Relaxed structures: I4/mmm In(110) on P63/mmc NiAs(10-11)

11 cells of In(110) on 6 of NiAs(10-11), with [2-2-1] along [1-543]; the film is strained by +2.9% and +1.6% in the plane and −3.6% along its normal. The learned potential PET-MAD placed the film on the substrate, for up to three pairs of terminations. DFT then relaxed up to 6 Å on each side of the interface, with the rest of the substrate held and the rest of the film rigid, and the same atoms of each slab alone.

The interface (As60In55Ni60), relaxed in r2SCAN+rVV10:
175
Lattice="-8.9837 5.8887 0 -3.5935 -11.7773 0 0 0 35.84" pbc="T T F"
As -3.595 -11.712 6.63
As -8.985 -5.824 6.63
As -5.392 -5.824 6.63
As -1.798 -5.824 6.63
As -7.189 0.065 6.63
As -3.595 0.065 6.63
As -7.188 -8.717 7.022
As -3.594 -8.717 7.022
As -8.985 -2.829 7.022
As -5.391 -2.829 7.022
As -1.798 -2.829 7.022
As -7.188 3.06 7.022
Ni -5.392 -10.181 7.083
Ni -10.782 -4.292 7.083
Ni -7.189 -4.292 7.083
Ni -3.595 -4.292 7.083
Ni -8.986 1.597 7.083
Ni -5.392 1.597 7.083
Ni -10.784 -6.552 8.133
Ni -7.19 -6.552 8.133
Ni -3.597 -6.552 8.133
Ni -8.987 -0.663 8.133
Ni -5.394 -0.663 8.133
Ni -1.8 -0.663 8.133
As -5.389 -10.341 9.341
As -10.779 -4.453 9.341
As -7.186 -4.453 9.341
As -3.592 -4.453 9.341
As -8.983 1.436 9.341
As -5.389 1.436 9.341
Ni -7.186 -8.713 9.472
Ni -3.593 -8.713 9.472
Ni -8.983 -2.825 9.472
Ni -5.389 -2.825 9.472
Ni -1.796 -2.825 9.472
Ni -7.186 3.064 9.472
As -8.984 -7.059 9.635
As -5.391 -7.059 9.635
As -10.781 -1.17 9.635
As -7.187 -1.17 9.635
As -3.594 -1.17 9.635
As -8.984 4.718 9.635
Ni -3.595 -10.819 10.849
Ni -8.985 -4.93 10.849
Ni -5.392 -4.93 10.849
Ni -1.798 -4.93 10.849
Ni -7.189 0.958 10.849
Ni -3.595 0.958 10.849
As -7.187 -8.665 11.893
As -3.593 -8.665 11.893
As -8.984 -2.777 11.893
As -5.39 -2.776 11.893
As -1.797 -2.776 11.893
As -7.187 3.112 11.893
Ni -8.984 -7.056 12.113
Ni -5.39 -7.056 12.113
Ni -10.78 -1.167 12.113
Ni -7.187 -1.167 12.113
Ni -3.594 -1.167 12.113
Ni -8.984 4.721 12.113
As -10.78 -5.447 12.334
As -7.187 -5.447 12.334
As -3.593 -5.447 12.334
As -8.984 0.442 12.334
As -5.39 0.442 12.334
As -1.797 0.442 12.334
Ni -5.408 -9.184 13.409
Ni -10.78 -3.272 13.443
Ni -7.148 -3.285 13.432
Ni -3.627 -3.289 13.442
Ni -8.993 2.607 13.434
Ni -5.362 2.596 13.432
As -8.978 -7.076 14.584
As -5.385 -7.041 14.572
Ni -10.768 -5.477 14.616
As -10.771 -1.165 14.591
As -7.198 -1.162 14.586
As -3.605 -1.179 14.61
As -8.989 4.721 14.568
Ni -7.225 -5.446 14.745
Ni -3.581 -5.448 14.736
Ni -8.986 0.436 14.687
Ni -5.38 0.434 14.726
Ni -1.782 0.436 14.747
As -3.622 -9.664 14.932
As -8.961 -3.739 14.929
As -7.178 2.118 14.927
As -5.399 -3.837 15.006
As -1.81 -3.807 14.967
As -3.569 2.046 14.962
Ni -7.153 -7.578 16.101
Ni -3.589 -7.524 16.127
Ni -1.772 -1.672 16.119
Ni -5.468 -1.65 16.175
Ni -8.983 -1.593 16.21
Ni -7.206 4.3 16.171
As -10.788 -5.182 16.883
As -9.001 0.65 17.046
As -7.29 -5.452 17.223
As -3.578 -5.384 17.218
As -5.357 0.526 17.17
Ni -3.637 -9.676 17.333
Ni -8.964 -3.82 17.315
As -1.705 0.425 17.285
Ni -7.155 2.079 17.296
Ni -5.347 -3.814 17.393
Ni -1.854 -3.764 17.429
Ni -3.535 2.07 17.351
As -8.969 -8.222 17.638
As -3.609 -2.192 17.679
As -8.971 3.545 17.749
As -5.374 -8.175 17.755
As -7.184 -2.441 17.844
As -10.793 -2.318 17.789
Ni -7.268 -0.255 18.216
Ni -12.215 -6.064 18.395
Ni -9.344 -6.107 18.395
Ni -5.438 -6.027 18.497
Ni -10.663 -0.152 18.452
Ni -3.584 -0.034 18.641
In -10.671 -4.286 19.875
In -6.94 -9.466 20.032
In -1.4 -4.038 20.088
In -5.683 -3.928 20.078
In -7.257 4.13 20.095
In -7.536 -6.472 20.174
In -8.79 -1.023 20.176
In -5.844 0.487 20.239
In -3.585 -6.628 20.25
In -1.188 0.208 20.352
In -3.554 -1.763 20.585
In -8.312 -3.762 21.904
In -4.119 -9.047 22.086
In -5.352 3.129 22.327
In -0.889 -2.056 22.435
In -8.02 1.195 22.361
In -3.576 -4.326 22.489
In -5.951 -1.705 22.518
In -10.93 -5.74 22.633
In -10.496 -1.188 22.627
In -6.156 -6.461 22.722
In -3.192 0.557 22.727
In -6.484 -8.852 24.729
In -3.87 -6.711 24.729
In -8.607 -6.176 24.729
In -5.994 -4.034 24.729
In -10.73 -3.499 24.729
In -3.38 -1.893 24.729
In -8.117 -1.357 24.729
In -0.767 0.249 24.729
In -5.504 0.784 24.729
In -10.24 1.319 24.729
In -7.627 3.461 24.729
In -4.114 -9.125 26.979
In -6.238 -6.449 26.979
In -10.974 -5.913 26.979
In -3.624 -4.307 26.979
In -8.361 -3.772 26.979
In -1.011 -2.166 26.979
In -5.747 -1.631 26.979
In -10.484 -1.095 26.979
In -3.134 0.511 26.979
In -7.871 1.046 26.979
In -5.258 3.187 26.979
In -6.482 -8.854 29.23
In -3.869 -6.712 29.23
In -8.606 -6.177 29.23
In -5.992 -4.035 29.23
In -10.729 -3.5 29.23
In -3.379 -1.894 29.23
In -8.116 -1.359 29.23
In -0.765 0.247 29.23
In -5.502 0.783 29.23
In -10.239 1.318 29.23
In -7.626 3.459 29.23

The strained slab of I4/mmm In(110) alone (In55), relaxed in r2SCAN+rVV10:
55
Lattice="-8.9837 5.8887 0 -3.5935 -11.7773 0 0 0 22.4" pbc="T T F"
In -6.468 -8.817 6.698
In -3.862 -6.698 6.69
In -8.595 -6.165 6.705
In -5.98 -3.985 6.693
In -10.738 -3.513 6.71
In -3.363 -1.878 6.697
In -8.082 -1.337 6.713
In -0.759 0.265 6.694
In -5.501 0.804 6.682
In -10.224 1.324 6.697
In -7.622 3.478 6.698
In -3.128 0.529 8.947
In -4.111 -9.112 8.978
In -6.23 -6.422 8.96
In -10.97 -5.924 8.978
In -3.623 -4.305 8.964
In -8.357 -3.761 8.963
In -1.017 -2.159 8.965
In -5.728 -1.602 8.98
In -10.475 -1.09 8.952
In -7.865 1.072 8.976
In -5.244 3.183 8.967
In -6.479 -8.84 11.217
In -3.865 -6.699 11.217
In -8.602 -6.163 11.217
In -5.989 -4.022 11.217
In -10.725 -3.487 11.217
In -3.375 -1.881 11.217
In -8.112 -1.345 11.217
In -0.762 0.261 11.217
In -5.499 0.796 11.217
In -10.235 1.331 11.217
In -7.622 3.473 11.217
In -4.109 -9.113 13.467
In -6.233 -6.436 13.467
In -10.969 -5.901 13.467
In -3.619 -4.295 13.467
In -8.356 -3.76 13.467
In -1.006 -2.154 13.467
In -5.742 -1.618 13.467
In -10.479 -1.083 13.467
In -3.129 0.523 13.467
In -7.866 1.058 13.467
In -5.253 3.2 13.467
In -6.477 -8.841 15.718
In -3.864 -6.7 15.718
In -8.601 -6.165 15.718
In -5.987 -4.023 15.718
In -10.724 -3.488 15.718
In -3.374 -1.882 15.718
In -8.111 -1.347 15.718
In -0.76 0.259 15.718
In -5.497 0.795 15.718
In -10.234 1.33 15.718
In -7.621 3.471 15.718

The interface (As60In55Ni60), relaxed in r2SCAN+rVV10:
175
Lattice="-8.9837 5.8887 0 -3.5935 -11.7773 0 0 0 35.84" pbc="T T F"
Ni -8.983 -7.946 6.551
Ni -5.389 -7.946 6.551
Ni -10.78 -2.057 6.551
Ni -7.186 -2.057 6.551
Ni -3.593 -2.057 6.551
Ni -8.983 3.831 6.551
As -3.591 -11.676 6.977
As -8.982 -5.787 6.977
As -5.388 -5.787 6.977
As -1.795 -5.787 6.977
As -7.185 0.102 6.977
As -3.591 0.102 6.977
Ni -5.388 -10.278 7.496
Ni -10.778 -4.389 7.496
Ni -7.185 -4.389 7.496
Ni -3.591 -4.389 7.496
Ni -8.982 1.499 7.496
Ni -5.388 1.499 7.496
As -7.188 -8.752 7.587
As -3.594 -8.752 7.587
As -8.984 -2.863 7.587
As -5.391 -2.863 7.587
As -1.797 -2.863 7.587
As -7.188 3.025 7.587
Ni -10.785 -6.554 8.654
Ni -7.191 -6.554 8.654
Ni -3.598 -6.554 8.654
Ni -8.988 -0.666 8.654
Ni -5.395 -0.666 8.654
Ni -1.801 -0.666 8.654
As -5.389 -10.348 9.831
As -10.779 -4.459 9.831
As -7.185 -4.459 9.831
As -3.592 -4.459 9.831
As -8.982 1.429 9.831
As -5.389 1.429 9.831
Ni -7.184 -8.693 9.988
Ni -3.591 -8.693 9.988
Ni -8.981 -2.805 9.988
Ni -5.388 -2.805 9.988
Ni -1.794 -2.805 9.988
Ni -7.184 3.084 9.988
As -8.984 -7.078 10.185
As -5.39 -7.078 10.185
As -10.78 -1.189 10.185
As -7.187 -1.189 10.185
As -3.594 -1.189 10.185
As -8.984 4.699 10.185
Ni -3.593 -10.823 11.304
Ni -8.984 -4.934 11.304
Ni -5.39 -4.934 11.304
Ni -1.797 -4.934 11.304
Ni -7.187 0.955 11.304
Ni -3.594 0.955 11.304
As -7.187 -8.665 12.405
As -3.593 -8.665 12.405
As -8.984 -2.777 12.405
As -5.39 -2.776 12.405
As -1.797 -2.776 12.405
As -7.187 3.112 12.405
Ni -8.984 -7.056 12.625
Ni -5.39 -7.056 12.625
Ni -10.78 -1.167 12.625
Ni -7.187 -1.167 12.625
Ni -3.594 -1.167 12.625
Ni -8.984 4.721 12.625
As -10.78 -5.447 12.845
As -7.187 -5.447 12.845
As -3.593 -5.447 12.845
As -8.984 0.442 12.845
As -5.39 0.442 12.845
As -1.797 0.442 12.845
Ni -5.391 -9.186 13.934
Ni -10.769 -3.294 13.936
Ni -7.188 -3.295 13.934
Ni -3.599 -3.288 13.922
Ni -8.958 2.594 13.922
Ni -5.381 2.594 13.939
As -8.998 -7.065 15.104
As -5.41 -7.034 15.071
As -10.778 -1.154 15.086
As -7.174 -1.138 15.069
As -3.595 -1.116 15.054
As -8.993 4.734 15.083
Ni -10.781 -5.432 15.238
Ni -7.2 -5.429 15.245
Ni -5.398 0.472 15.249
Ni -3.577 -5.407 15.25
Ni -9.009 0.489 15.266
Ni -1.78 0.473 15.272
As -3.585 -9.691 15.444
As -5.398 -3.8 15.442
As -1.791 -3.783 15.41
As -8.985 -3.829 15.484
As -7.186 2.084 15.479
As -3.582 2.088 15.478
Ni -3.625 -7.54 16.579
Ni -8.945 -1.654 16.583
Ni -5.35 -1.641 16.608
Ni -1.833 -1.647 16.604
Ni -7.226 4.239 16.649
Ni -7.207 -7.529 16.655
As -10.788 -5.393 17.685
As -7.252 -5.394 17.705
As -3.677 -5.351 17.687
Ni -1.773 -3.952 17.712
As -8.904 0.489 17.699
As -5.318 0.516 17.719
Ni -3.564 -9.765 17.783
Ni -9.017 -3.85 17.837
Ni -5.478 -3.89 17.79
As -1.778 0.511 17.77
Ni -7.144 2.004 17.838
Ni -3.541 2.018 17.851
As -5.361 -8.199 18.123
As -3.59 -2.426 18.064
As -10.783 -2.214 18.114
As -9.023 3.538 18.149
As -8.984 -8.22 18.18
As -7.176 -2.255 18.152
In -1.824 -5.656 19.898
In -9.085 -6.146 20
In -6.189 -0.395 20.197
In -6.113 -4.56 20.29
In -11.799 -4.178 20.311
In -1.153 -0.724 20.272
In -8.903 -2.684 20.406
In -3.587 2.031 20.418
In -7.609 2.419 20.41
In -4.553 -7.232 20.539
In -3.677 -2.476 20.738
In -8.568 -0.068 22.218
In -1.171 -3.229 22.345
In -6.956 -7.186 22.383
In -7.859 5.038 22.38
In -11.149 -1.924 22.541
In -4.806 -9.85 22.577
In -3.995 -4.973 22.599
In -6.332 -2.424 22.596
In -3.649 -0.193 22.623
In -8.904 -4.656 22.673
In -5.717 2.413 22.657
In -4.399 -7.484 24.773
In -9.136 -6.949 24.773
In -1.786 -5.343 24.773
In -6.523 -4.808 24.773
In -11.26 -4.272 24.773
In -3.909 -2.666 24.773
In -8.646 -2.131 24.773
In -1.296 -0.525 24.773
In -6.033 0.01 24.773
In -3.419 2.152 24.773
In -8.156 2.687 24.773
In -4.643 -9.899 27.023
In -6.767 -7.222 27.023
In -4.153 -5.081 27.023
In -8.89 -4.545 27.023
In -1.54 -2.939 27.023
In -6.277 -2.404 27.023
In -11.014 -1.869 27.023
In -3.663 -0.263 27.023
In -8.4 0.273 27.023
In -5.787 2.414 27.023
In -7.91 5.091 27.023
In -4.398 -7.486 29.274
In -9.135 -6.95 29.274
In -1.785 -5.344 29.274
In -6.521 -4.809 29.274
In -11.258 -4.274 29.274
In -3.908 -2.668 29.274
In -8.645 -2.132 29.274
In -1.295 -0.526 29.274
In -6.032 0.009 29.274
In -3.418 2.15 29.274
In -8.155 2.686 29.274
